Relaxed structures from a DFT study of an O vacancy in amorphous In-Ga-Zn oxide (In:Ga:Zn = 2:1:1)

They can include metastable forms and reference structures, such as a clean host or a free molecule. Learned potentials proposed many of the starting structures, and made any amorphous part.

A periodic cell (Ga18In36O98Zn18, charge +2), relaxed in HSE06:
170
Lattice="13.1053 0 0 0 13.1053 0 0 0 13.1053" pbc="T T T"
O 2.107 2.03 0.215
O 10.467 6.667 0.198
O 4.659 11.903 0.193
O 9.099 4.21 0.298
O 1.818 5.357 0.345
Zn 11.868 11.617 0.426
In 8.498 12.964 0.364
In 11.154 4.557 0.46
In 2.922 10.906 0.482
O 6.547 0.598 0.609
O 12.318 0.785 0.554
Ga 1.072 0.572 0.707
In 8.361 6.131 0.664
Ga 9.364 10.121 0.836
In 3.812 5.398 0.88
In 5.8 2.427 1.129
In 0.928 7.032 1.327
O 6.79 7.227 1.286
O 1.823 9.317 1.325
O 10.036 11.809 1.476
O 5.024 9.232 1.594
O 12.374 5.696 1.839
O 8.947 1.357 1.922
In 10.987 1.445 1.942
O 9.143 8.813 2.067
In 5.475 12.015 2.067
O 12.556 11.283 2.179
O 4.394 1.452 2.327
In 2.593 2.55 2.257
O 6.857 3.708 2.308
O 12.578 8.255 2.328
O 10.888 3.459 2.36
O 2.785 7.017 2.412
Ga 0.419 9.805 2.41
O 1.559 0.376 2.47
In 10.708 7.403 2.512
O 3.526 11.193 2.564
O 0.545 2.892 2.721
O 3.831 4.312 2.655
In 6.94 8.768 2.707
O 9.211 5.887 2.767
O 7.042 10.815 2.784
In 8.854 3.716 2.907
In 3.365 9.032 2.921
In 12.557 4.403 3.449
Zn 8.036 0.83 3.513
In 10.94 11.661 3.46
O 6.278 0.133 3.679
Zn 2.258 12.057 3.731
O 11.577 0.613 3.777
Zn 3.073 5.761 3.827
In 5.727 4.33 3.947
O 1.44 9.873 3.981
In 0.5 1.243 4.115
Ga 4.664 1.156 4.147
O 2.62 2.121 4.394
O 9.203 12.361 4.422
O 7.045 7.805 4.53
O 4.723 9.169 4.495
Zn 7.404 11.603 4.484
O 8.918 2.21 4.605
O 10.304 7.813 4.649
O 4.786 5.977 4.681
O 7.704 4.622 4.774
In 8.602 6.517 4.861
O 3.855 12.756 4.869
O 5.347 2.616 5.047
O 11.545 5.054 5.049
O 11.79 10.456 5.014
O 1.722 5.126 5.055
Zn 10.17 0.848 5.254
Ga 0.272 9.402 5.328
O 1.017 12.667 5.274
Ga 5.27 7.618 5.371
Zn 4.614 10.879 5.432
O 0.19 2.755 5.611
Ga 1.977 3.35 5.595
O 0.246 7.552 5.592
Zn 10.305 9.455 5.791
O 6.389 11.4 6.106
O 3.074 7.746 6.198
In 8.121 3.254 6.309
Ga 1.744 6.543 6.306
In 11.472 6.814 6.267
In 11.944 3.831 6.701
In 2.754 12.923 6.677
O 9.498 6.176 6.777
O 10.961 0.204 6.89
Zn 4.811 2.541 6.937
O 3.372 10.972 6.87
In 12.788 12.149 6.877
O 0.64 10.199 6.96
O 2.856 2.959 7.098
O 10.052 3.114 7.111
O 5.804 7.357 7.084
O 9.142 10.281 7.077
O 6.819 2.056 7.398
Zn 6.306 0.194 7.493
O 11.074 8.528 7.45
In 2.534 9.239 7.539
Ga 7.395 10.76 7.473
O 4.419 0.644 7.723
O 1.09 0.307 7.881
O 7.477 4.625 7.948
O 2.005 5.425 7.935
O 12.26 5.546 7.875
Zn 5.776 5.667 7.918
Zn 10.702 1.727 8.201
O 7.813 12.406 8.226
O 0.926 7.926 8.293
O 4.896 3.999 8.428
Ga 8.981 5.561 8.422
In 9.879 12.068 8.396
Zn 5.494 8.485 8.602
O 11.836 11.343 8.608
O 12.425 2.763 8.66
Ga 3.028 3.971 8.702
In 12.585 9.367 8.711
In 9.415 8.835 8.76
O 7.074 9.579 8.808
Ga 0.652 6.246 8.881
Ga 0.78 1.655 9.067
Zn 6.644 3.144 9.066
O 3.832 9.245 9.144
O 8.429 7.13 9.301
Zn 3.623 0.642 9.497
O 10.101 0.744 9.691
O 2.361 2.408 9.658
O 9.769 4.701 9.847
O 5.504 6.697 9.763
O 9.292 10.633 9.937
In 11.711 4.237 10.029
O 2.731 12.101 10.061
O 11.15 8.672 10.219
Ga 3.82 10.634 10.327
O 0.724 9.917 10.391
O 13.068 5.682 10.474
O 0.249 0.879 10.628
O 7.689 2.693 10.576
O 3.155 4.649 10.599
O 2.35 7.128 10.577
Ga 7.153 7.066 10.626
O 5.451 11.381 10.568
Ga 8.621 1.151 10.742
Ga 3.998 6.32 10.755
In 7.389 10.678 10.829
In 0.788 11.963 10.857
O 4.589 1.432 10.967
Zn 10.835 10.559 11.046
O 7.58 12.858 11.242
Ga 1.71 8.673 11.33
Zn 8.573 4.177 11.458
O 6.821 8.679 11.462
In 11.588 1.121 11.642
In 3.234 2.79 11.721
Zn 1.433 5.691 11.664
O 11.874 12.018 11.657
O 7.586 5.821 11.827
O 11.699 3.353 11.916
O 3.187 9.684 11.861
In 5.584 13.038 11.879
In 11.542 7.928 12.098
O 9.654 1.161 12.317
O 4.442 6.678 12.51
O 0.46 7.787 12.463
O 10.864 9.737 12.898
O 8.061 10.903 12.931
O 1.366 12.106 12.907
In 5.578 8.3 13.031
O 4.585 3.626 13.101

A periodic cell (Ga18In36O98Zn18), relaxed in r2SCAN:
170
Lattice="13.1053 0 0 0 13.1053 0 0 0 13.1053" pbc="T T T"
In 11.109 4.701 0.145
O 4.962 11.304 0.146
O 2.09 2.124 0.216
O 8.972 4.485 0.334
O 12.347 0.871 0.434
Zn 11.884 11.877 0.404
In 8.51 12.945 0.359
O 2.058 5.458 0.48
In 2.889 10.98 0.46
O 6.452 0.468 0.632
Ga 1.078 0.63 0.631
Ga 8.96 9.531 0.671
In 7.733 6.244 0.845
In 5.705 2.38 1.049
In 4.148 5.624 1.047
O 7.527 8.341 1.001
O 1.832 9.345 1.269
In 0.956 7.067 1.406
O 10.224 12.343 1.417
O 12.198 5.897 1.729
O 4.841 8.732 1.706
In 10.887 1.285 1.94
O 8.84 1.563 1.897
O 10.932 3.449 2.041
O 6.056 5.818 1.985
O 12.566 11.302 2.076
In 5.433 12.169 2.092
O 4.325 1.342 2.263
In 2.562 2.626 2.258
O 9.84 9.482 2.319
O 1.517 0.414 2.421
In 8.884 3.835 2.435
Ga 0.464 9.883 2.386
O 6.879 3.147 2.528
O 3.528 11.251 2.49
O 9.178 6.154 2.586
In 10.785 7.607 2.646
O 12.739 8.288 2.591
O 3.781 4.293 2.699
O 2.648 7.049 2.686
O 0.553 2.975 2.803
O 6.902 10.838 2.793
In 6.555 8.813 2.897
In 3.263 9.04 3.043
In 12.402 4.47 3.249
In 10.756 11.248 3.192
Zn 7.669 1.433 3.442
O 6.261 0.207 3.711
Zn 2.288 12.13 3.72
O 11.527 0.544 3.784
In 5.822 4.508 3.77
Zn 3.023 5.661 3.944
O 1.511 9.976 3.976
In 0.388 1.219 4.077
Ga 4.598 1.286 4.153
O 2.692 2.109 4.386
Zn 7.492 11.812 4.368
O 6.956 7.679 4.549
O 4.801 9.22 4.512
O 7.929 4.538 4.556
O 9.369 11.771 4.628
O 10.302 7.84 4.713
In 8.626 6.502 4.821
O 3.901 12.785 4.843
O 8.865 1.802 4.869
O 11.442 5.032 4.939
O 4.725 5.859 4.874
O 11.901 10.419 4.941
O 5.42 2.714 5.008
Zn 10.107 0.403 5.22
O 1.692 5.084 5.23
Ga 0.289 9.34 5.258
O 1.091 12.699 5.262
Ga 5.112 7.566 5.446
Zn 4.761 10.99 5.429
O 0.258 7.505 5.526
Ga 1.989 3.291 5.628
O 0.241 2.61 5.682
Zn 10.34 9.585 5.74
O 3.092 7.758 6.078
O 6.518 11.556 6.1
In 8.159 3.189 6.227
In 11.494 6.776 6.29
Ga 1.708 6.57 6.412
In 11.932 3.768 6.576
In 2.825 13.014 6.675
O 9.458 6.317 6.804
In 12.862 12.102 6.836
Zn 4.91 2.529 6.895
O 0.72 10.139 6.909
O 3.509 11.046 6.872
O 10.995 0.088 6.958
O 2.908 2.829 7.109
O 5.769 7.362 7.124
O 10.032 3.207 7.207
O 9.286 10.285 7.173
O 6.871 2.02 7.429
O 11.205 8.558 7.388
In 2.637 9.297 7.422
Ga 7.533 10.798 7.406
Zn 6.399 0.157 7.569
O 4.498 0.639 7.803
O 7.465 4.634 7.837
O 12.235 5.426 7.807
O 1.151 0.264 7.902
Zn 5.736 5.654 7.915
O 2.252 5.411 8.004
Zn 10.701 1.699 8.126
O 1.096 7.79 8.106
O 4.957 3.938 8.437
Ga 8.931 5.587 8.393
O 7.904 12.346 8.392
O 12.44 2.692 8.595
Zn 5.543 8.518 8.618
In 10.056 11.998 8.57
Ga 3.106 3.871 8.707
In 9.55 8.746 8.73
In 12.713 9.261 8.687
O 7.101 9.62 8.717
O 12.104 11.335 8.725
Zn 6.728 3.164 9.027
Ga 0.781 1.625 9.062
O 3.829 9.195 9.114
Ga 1.34 6.394 9.232
O 8.377 7.165 9.315
Zn 3.628 0.603 9.549
O 10.12 0.789 9.714
O 2.372 2.38 9.704
In 11.777 4.394 9.732
O 5.525 6.684 9.755
O 9.77 4.84 9.852
O 9.449 10.503 9.992
O 2.673 12.066 10.044
O 11.318 8.462 10.15
Ga 3.776 10.622 10.236
O 0.912 9.787 10.317
O 0.216 5.597 10.43
O 5.42 11.405 10.422
O 0.179 0.788 10.584
O 7.712 2.808 10.601
O 3.251 4.655 10.621
O 2.437 7.121 10.621
In 7.462 10.79 10.617
Ga 7.107 7.217 10.657
In 0.631 11.856 10.688
Ga 8.612 1.23 10.751
Ga 4.126 6.286 10.885
O 4.498 1.302 11.146
O 7.562 12.915 11.232
O 6.682 8.883 11.318
Zn 10.816 10.106 11.332
Zn 8.558 4.381 11.42
Ga 1.734 8.637 11.479
In 11.547 1.274 11.559
O 11.653 3.399 11.64
O 11.826 11.694 11.659
In 3.266 2.852 11.759
Zn 1.397 5.63 11.89
O 7.531 5.981 11.879
In 11.476 7.231 11.871
O 3.291 9.641 11.88
In 5.56 12.864 11.91
O 9.623 1.239 12.326
O 4.611 6.911 12.527
O 0.474 7.7 12.486
O 10.329 8.822 12.729
O 8.235 10.926 12.833
O 1.438 12.193 12.781
In 5.347 8.934 12.871
O 4.661 3.734 13.076

A periodic cell (Ga18In36O98Zn18), relaxed in HSE06:
170
Lattice="13.1053 0 0 0 13.1053 0 0 0 13.1053" pbc="T T T"
In 11.119 4.724 0.121
O 2.088 2.145 0.228
O 4.936 11.343 0.161
O 8.987 4.503 0.3
O 12.345 0.881 0.442
Zn 11.868 11.9 0.428
In 8.518 12.943 0.362
O 2.087 5.492 0.478
In 2.892 10.987 0.482
O 6.472 0.465 0.635
Ga 1.077 0.655 0.654
Ga 8.943 9.507 0.653
In 7.732 6.241 0.826
In 4.18 5.548 0.989
O 7.522 8.322 1.011
In 5.706 2.353 1.072
O 1.817 9.377 1.271
In 0.955 7.069 1.406
O 10.21 12.359 1.445
O 12.208 5.885 1.723
O 4.83 8.751 1.697
O 8.858 1.592 1.912
O 6.059 5.783 1.942
In 10.894 1.286 1.959
O 10.937 3.453 1.999
O 12.533 11.288 2.094
In 5.439 12.146 2.096
O 4.311 1.352 2.262
In 2.557 2.634 2.276
O 9.829 9.441 2.294
O 1.501 0.429 2.441
In 8.887 3.824 2.354
Ga 0.443 9.876 2.395
O 6.888 3.158 2.513
O 12.709 8.283 2.538
O 3.528 11.253 2.506
O 9.177 6.122 2.567
O 3.783 4.297 2.673
O 2.569 7.1 2.739
In 10.777 7.582 2.651
O 0.569 2.997 2.837
O 6.884 10.82 2.812
In 6.539 8.807 2.886
In 3.248 9.051 3.04
In 12.38 4.46 3.223
In 10.719 11.179 3.174
Zn 7.668 1.458 3.458
O 6.257 0.208 3.68
Zn 2.279 12.141 3.729
O 11.543 0.646 3.806
In 5.83 4.505 3.762
Zn 3.033 5.676 3.911
O 1.49 9.971 3.975
In 0.403 1.244 4.108
Ga 4.594 1.282 4.144
O 2.69 2.116 4.392
Zn 7.49 11.814 4.372
O 6.962 7.673 4.522
O 4.787 9.204 4.501
O 7.908 4.532 4.58
O 9.374 11.782 4.592
O 10.292 7.79 4.703
O 4.738 5.874 4.831
In 8.612 6.483 4.812
O 3.9 12.792 4.847
O 8.81 1.745 4.933
O 11.485 5.014 4.936
O 11.866 10.335 4.883
O 5.402 2.716 4.985
Zn 10.127 0.396 5.211
O 1.738 5.088 5.234
Ga 0.278 9.334 5.261
O 1.083 12.712 5.288
Ga 5.12 7.564 5.435
Zn 4.76 10.977 5.43
Ga 2.005 3.302 5.636
O 0.26 7.502 5.558
O 0.268 2.616 5.72
Zn 10.347 9.535 5.762
O 3.097 7.758 6.113
O 6.517 11.539 6.099
In 8.179 3.195 6.238
In 11.495 6.754 6.286
Ga 1.724 6.564 6.404
In 11.941 3.761 6.573
In 2.835 13.001 6.674
O 9.464 6.29 6.782
O 3.478 11.032 6.845
Zn 4.911 2.548 6.888
O 0.699 10.147 6.904
In 12.89 12.128 6.888
O 11.016 0.077 6.959
O 2.929 2.857 7.115
O 5.771 7.37 7.111
O 10.054 3.183 7.189
O 9.267 10.242 7.176
O 6.854 2.049 7.414
O 11.204 8.527 7.402
In 2.615 9.299 7.425
Ga 7.533 10.801 7.418
Zn 6.415 0.177 7.522
O 4.497 0.626 7.795
O 12.23 5.41 7.798
O 1.182 0.274 7.921
O 7.481 4.643 7.855
Zn 5.759 5.668 7.921
O 2.246 5.422 8.013
Zn 10.723 1.687 8.128
O 1.087 7.818 8.137
O 7.936 12.375 8.331
Ga 8.938 5.612 8.388
O 4.958 3.961 8.45
O 12.447 2.689 8.618
Zn 5.526 8.531 8.599
In 10.05 11.999 8.557
Ga 3.11 3.883 8.712
In 9.575 8.757 8.749
In 12.71 9.271 8.691
O 7.056 9.666 8.743
O 12.067 11.313 8.702
Zn 6.73 3.17 9.025
Ga 0.786 1.625 9.085
O 3.817 9.223 9.104
Ga 1.332 6.406 9.232
O 8.376 7.196 9.3
Zn 3.637 0.594 9.545
O 10.124 0.779 9.713
O 2.373 2.388 9.711
In 11.786 4.401 9.724
O 9.792 4.876 9.838
O 5.526 6.706 9.755
O 9.429 10.512 9.986
O 2.676 12.064 10.072
O 11.325 8.471 10.153
O 0.902 9.806 10.338
Ga 3.78 10.623 10.252
O 0.225 5.588 10.423
O 5.42 11.393 10.466
O 0.164 0.774 10.589
O 7.74 2.796 10.582
O 3.254 4.65 10.638
O 2.441 7.126 10.618
In 7.452 10.774 10.645
Ga 8.618 1.21 10.744
Ga 7.109 7.231 10.651
In 0.664 11.862 10.766
Ga 4.125 6.283 10.867
O 4.49 1.283 11.155
O 7.554 12.905 11.22
Zn 10.813 10.121 11.32
Zn 8.565 4.387 11.39
O 6.678 8.877 11.352
Ga 1.732 8.642 11.475
In 11.55 1.295 11.567
O 11.64 3.406 11.632
O 11.857 11.669 11.688
In 3.271 2.832 11.757
Zn 1.41 5.65 11.887
O 7.541 5.991 11.862
In 11.476 7.251 11.877
O 3.291 9.638 11.893
In 5.567 12.867 11.922
O 9.629 1.203 12.316
O 4.618 6.883 12.513
O 0.483 7.699 12.484
O 10.301 8.822 12.696
O 8.236 10.931 12.846
O 1.465 12.222 12.814
In 5.305 8.898 12.862
O 4.689 3.683 13.058

A periodic cell (Ga18In36O98Zn18), relaxed in r2SCAN:
170
Lattice="13.1053 0 0 0 13.1053 0 0 0 13.1053" pbc="T T T"
O 4.946 11.321 0.111
O 2.13 2.121 0.206
In 11.108 4.741 0.172
O 8.958 4.498 0.352
O 2.091 5.453 0.42
In 2.86 11.001 0.425
O 12.363 0.918 0.486
Zn 11.96 11.928 0.468
In 8.555 12.951 0.464
O 6.489 0.463 0.618
Ga 1.091 0.656 0.632
In 7.754 6.267 0.844
Ga 9.031 9.515 0.773
In 5.731 2.38 1.047
In 4.177 5.62 0.979
O 7.595 8.357 1.025
O 1.858 9.35 1.255
In 0.978 7.046 1.36
O 10.296 12.4 1.509
O 4.878 8.753 1.653
O 12.232 5.888 1.773
In 10.929 1.333 2.017
O 8.871 1.582 1.951
O 6.065 5.829 1.958
O 10.941 3.486 2.102
O 12.629 11.309 2.115
In 5.426 12.185 2.07
O 4.35 1.331 2.252
In 2.581 2.621 2.25
O 1.543 0.428 2.421
O 9.916 9.481 2.399
Ga 0.499 9.863 2.388
O 6.894 3.154 2.534
In 8.893 3.863 2.454
O 3.533 11.261 2.454
O 9.203 6.159 2.608
O 2.68 7.053 2.629
O 12.784 8.272 2.585
O 3.816 4.281 2.651
In 10.839 7.585 2.673
O 6.954 10.864 2.697
O 0.571 2.972 2.811
In 6.57 8.835 2.871
In 3.291 9.042 2.989
In 10.822 11.272 3.238
In 12.446 4.477 3.302
Zn 7.671 1.464 3.482
O 6.276 0.206 3.691
Zn 2.294 12.117 3.707
In 5.835 4.512 3.757
O 11.566 0.567 3.853
Zn 3.05 5.657 3.866
O 1.552 9.975 3.976
In 0.437 1.234 4.106
Ga 4.613 1.277 4.151
Zn 7.525 11.818 4.301
O 2.717 2.112 4.38
O 6.989 7.701 4.53
O 4.831 9.223 4.461
O 7.944 4.55 4.58
O 10.34 7.827 4.731
O 9.389 11.758 4.652
O 4.733 5.874 4.829
In 8.65 6.515 4.843
O 3.908 12.775 4.834
O 8.861 1.791 4.922
O 5.441 2.706 5.002
O 11.525 5.04 5.021
O 11.941 10.443 4.968
Zn 10.112 0.401 5.244
O 1.735 5.088 5.165
Ga 0.331 9.356 5.269
O 1.11 12.688 5.263
Ga 5.144 7.571 5.409
Zn 4.763 10.98 5.412
O 0.317 7.513 5.497
Ga 2.037 3.309 5.623
O 0.284 2.646 5.703
Zn 10.365 9.591 5.732
O 6.54 11.546 6.018
O 3.143 7.776 6.074
In 8.188 3.203 6.262
In 11.555 6.805 6.297
Ga 1.785 6.567 6.35
In 12.006 3.795 6.663
In 2.831 12.984 6.677
O 9.523 6.317 6.838
In 12.865 12.102 6.84
Zn 4.932 2.519 6.895
O 0.736 10.158 6.924
O 3.528 11.018 6.87
O 10.987 0.071 6.985
O 2.95 2.842 7.101
O 5.796 7.334 7.082
O 10.081 3.238 7.233
O 9.3 10.247 7.186
O 11.26 8.604 7.336
Ga 7.54 10.744 7.294
In 2.619 9.279 7.436
O 6.892 2.004 7.453
Zn 6.395 0.139 7.582
O 4.5 0.624 7.797
O 7.481 4.629 7.842
O 1.138 0.297 7.873
O 2.19 5.384 7.949
O 12.379 5.503 7.897
Zn 5.749 5.648 7.904
Zn 10.681 1.69 8.137
O 1.068 7.791 8.096
O 4.968 3.946 8.428
Ga 8.92 5.611 8.414
O 7.858 12.255 8.389
O 12.43 2.708 8.614
Zn 5.466 8.484 8.562
O 6.985 9.619 8.597
In 10.051 11.966 8.569
Ga 3.107 3.895 8.701
In 12.717 9.261 8.721
In 9.649 8.689 8.752
O 12.12 11.351 8.763
Zn 6.721 3.162 9.044
Ga 0.905 6.209 8.978
Ga 0.781 1.629 9.072
O 3.783 9.18 9.134
O 8.339 7.196 9.29
Zn 3.613 0.593 9.545
O 10.068 0.763 9.704
O 2.372 2.383 9.69
O 5.513 6.719 9.729
In 11.69 4.287 9.868
O 9.726 4.84 9.877
O 11.345 8.24 10.022
O 9.413 10.46 9.97
O 2.591 12.084 10.016
Ga 3.697 10.646 10.205
O 0.879 9.811 10.344
In 7.349 10.838 10.34
O 5.324 11.463 10.357
O 0.163 5.47 10.464
O 2.336 7.071 10.543
O 0.144 0.804 10.58
O 7.686 2.789 10.627
O 3.276 4.649 10.589
Ga 7.083 7.267 10.653
In 0.534 11.86 10.662
Ga 8.57 1.196 10.768
Ga 4.049 6.35 10.794
O 4.499 1.299 11.129
O 7.538 12.843 11.181
O 6.69 8.963 11.294
Ga 1.726 8.59 11.409
Zn 8.512 4.378 11.452
In 11.502 1.177 11.609
In 3.292 2.866 11.742
O 11.551 3.318 11.729
Zn 10.359 10.473 11.653
O 11.711 11.863 11.709
Zn 1.484 5.645 11.791
O 7.542 6.033 11.872
In 11.489 7.3 11.868
O 3.262 9.649 11.851
In 5.568 12.87 11.896
O 9.563 1.205 12.339
O 4.587 6.936 12.453
O 0.469 7.709 12.476
O 10.391 8.866 12.76
In 5.275 8.961 12.79
O 8.603 10.961 12.822
O 1.366 12.193 12.782
O 4.714 3.727 13.045

A periodic cell (Ga18In36O98Zn18), relaxed in HSE06:
170
Lattice="13.1053 0 0 0 13.1053 0 0 0 13.1053" pbc="T T T"
O 4.919 11.37 0.12
O 2.135 2.142 0.216
In 11.11 4.762 0.162
O 8.967 4.512 0.333
O 2.134 5.485 0.387
In 2.858 11.017 0.44
O 12.363 0.933 0.508
Zn 11.954 11.953 0.508
In 8.573 12.973 0.515
O 6.509 0.466 0.617
Ga 1.092 0.684 0.652
In 7.755 6.268 0.824
Ga 9.025 9.507 0.769
In 4.219 5.551 0.911
O 7.606 8.342 1.036
In 5.723 2.356 1.065
O 1.848 9.38 1.248
In 0.98 7.026 1.342
O 4.877 8.779 1.631
O 10.303 12.427 1.565
O 12.25 5.862 1.758
O 6.076 5.79 1.919
O 8.893 1.601 1.981
In 10.947 1.344 2.057
O 10.938 3.491 2.086
O 12.607 11.277 2.136
In 5.431 12.165 2.067
O 4.339 1.329 2.251
In 2.579 2.615 2.267
O 1.53 0.437 2.439
In 8.892 3.858 2.398
O 9.913 9.445 2.388
Ga 0.486 9.836 2.396
O 6.901 3.155 2.516
O 12.768 8.245 2.542
O 3.534 11.261 2.462
O 3.832 4.266 2.604
O 9.211 6.137 2.596
O 2.613 7.094 2.658
In 10.836 7.564 2.677
O 6.938 10.847 2.706
O 0.587 2.979 2.843
In 6.558 8.829 2.855
In 3.283 9.048 2.966
In 10.799 11.205 3.232
In 12.435 4.464 3.278
Zn 7.661 1.488 3.505
O 6.273 0.201 3.661
In 5.846 4.499 3.744
Zn 2.286 12.117 3.714
Zn 3.08 5.658 3.795
O 11.585 0.663 3.893
O 1.541 9.954 3.974
In 0.457 1.247 4.142
Ga 4.61 1.259 4.144
Zn 7.524 11.813 4.297
O 2.718 2.103 4.386
O 4.817 9.192 4.439
O 6.997 7.689 4.497
O 7.938 4.533 4.584
O 9.396 11.761 4.627
O 10.333 7.788 4.723
O 4.746 5.878 4.78
In 8.641 6.493 4.824
O 3.906 12.767 4.84
O 11.919 10.355 4.918
O 8.799 1.726 4.992
O 5.426 2.7 4.978
O 11.58 5.03 5.015
O 1.787 5.069 5.113
Zn 10.127 0.389 5.242
Ga 0.336 9.351 5.284
O 1.101 12.688 5.291
Ga 5.158 7.56 5.388
Zn 4.753 10.945 5.413
Ga 2.054 3.308 5.624
O 0.341 7.507 5.567
O 0.31 2.65 5.742
Zn 10.38 9.552 5.765
O 6.535 11.507 5.998
O 3.153 7.766 6.115
In 8.2 3.202 6.272
Ga 1.837 6.519 6.286
In 11.546 6.797 6.28
In 12.002 3.784 6.654
In 2.838 12.941 6.679
O 9.528 6.269 6.8
O 3.484 10.973 6.838
Zn 4.928 2.54 6.888
O 0.709 10.168 6.93
In 12.891 12.125 6.901
O 11.003 0.055 6.994
O 2.972 2.894 7.106
O 5.801 7.338 7.061
O 10.098 3.205 7.207
O 9.298 10.233 7.196
Ga 7.544 10.739 7.28
O 6.868 2.027 7.446
O 11.248 8.57 7.364
In 2.573 9.251 7.46
Zn 6.396 0.159 7.566
O 4.485 0.608 7.787
O 1.167 0.318 7.885
O 7.505 4.631 7.853
O 2.149 5.406 7.915
O 12.348 5.501 7.865
Zn 5.786 5.664 7.911
Zn 10.7 1.678 8.146
O 1.038 7.855 8.225
O 7.858 12.26 8.35
O 4.969 3.979 8.432
Ga 8.939 5.627 8.403
Zn 5.444 8.489 8.537
O 12.43 2.719 8.631
O 6.951 9.642 8.585
In 10.04 11.969 8.564
Ga 3.108 3.933 8.703
In 9.659 8.71 8.782
In 12.694 9.285 8.764
O 12.094 11.348 8.769
Ga 0.787 6.189 8.877
Zn 6.717 3.173 9.044
Ga 0.783 1.64 9.088
O 3.775 9.212 9.124
O 8.351 7.215 9.272
Zn 3.609 0.589 9.543
O 10.056 0.754 9.702
O 2.366 2.41 9.692
O 5.532 6.745 9.725
In 11.694 4.263 9.909
O 9.753 4.853 9.858
O 11.328 8.259 10.045
O 9.383 10.483 9.972
O 2.576 12.084 10.026
Ga 3.685 10.653 10.217
In 7.314 10.851 10.301
O 0.183 5.446 10.418
O 0.842 9.844 10.411
O 5.305 11.471 10.379
O 0.121 0.805 10.578
O 7.706 2.785 10.615
O 3.299 4.657 10.585
O 2.398 7.109 10.61
Ga 7.098 7.294 10.646
In 0.546 11.879 10.73
Ga 8.565 1.18 10.769
Ga 4.076 6.359 10.794
O 4.476 1.281 11.139
O 7.513 12.836 11.14
O 6.693 8.982 11.304
Zn 8.518 4.386 11.427
Ga 1.721 8.605 11.422
In 11.497 1.167 11.635
In 3.292 2.861 11.731
Zn 1.506 5.685 11.747
Zn 10.322 10.527 11.666
O 11.711 11.887 11.746
O 11.537 3.305 11.753
O 7.585 6.062 11.853
In 11.478 7.331 11.887
O 3.268 9.665 11.866
In 5.575 12.88 11.902
O 9.554 1.172 12.336
O 4.669 6.906 12.447
O 0.461 7.704 12.476
O 10.372 8.889 12.739
In 5.25 8.948 12.769
O 1.383 12.225 12.807
O 8.623 10.998 12.879
O 4.747 3.68 13.012
